Relaxed surfaces of TlLa2I2 (P-3m1)

Miller indices refer to the conventional cell with roughly a = 4.7 Å, c = 10.9 Å. A slab's termination, or an adsorbate's site, needn't be the most stable one. Unless it was free, the lattice is the bulk crystal's, which may come from another functional.

A (0001) slab (2 I, 2 La and 1 Tl atoms), relaxed in r2SCAN+rVV10:
5
Lattice="4.4304 0 0 -2.2152 3.8369 0 0 0 23.7288" pbc="T T F"
I 0 2.558 7.813
La 2.215 1.279 9.861
Tl 0 0 11.864
La 0 2.558 13.868
I 2.215 1.279 15.916
